Relaxed crystal structures

CuAl5Se8 (F-43m), relaxed in HSEsol:
{"group": "F-43m", "cell": {"a": 10.456}, "sites": [["Cu", "4a", 0, 0, 0], ["Al", "4c", 0.25, 0.25, 0.25], ["Al", "16e", 0.632, 0.632, 0.632], ["Se", "16e", 0.3839, 0.3839, 0.3839], ["Se", "16e", 0.8688, 0.8688, 0.8688]]}

Al3AsSe3 (Cm), relaxed in r2SCAN:
{"group": "Cm", "cell": {"a": 13.065, "b": 3.893, "c": 6.841, "beta": 98.95}, "sites": [["Al", "2a", 0, 0, 0], ["Al", "2a", 0.2311, 0, 0.7685], ["Al", "2a", 0.4948, 0, 0.5074], ["As", "2a", 0.4222, 0, 0.8155], ["Se", "2a", 0.1795, 0, 0.0763], ["Se", "2a", 0.6812, 0, 0.5526], ["Se", "2a", 0.9278, 0, 0.314]]}

Cu2AlSe3 (Cc), relaxed in r2SCAN:
{"group": "Cc", "cell": {"a": 6.813, "b": 11.774, "c": 6.74, "beta": 109.64}, "sites": [["Cu", "4a", 0, 0.083, 0], ["Cu", "4a", 0.013, 0.2496, 0.5025], ["Al", "4a", 0.0167, 0.4145, 0.0111], ["Se", "4a", 0.382, 0.0828, 0.1287], ["Se", "4a", 0.3845, 0.2512, 0.6281], ["Se", "4a", 0.3881, 0.4155, 0.1272]]}
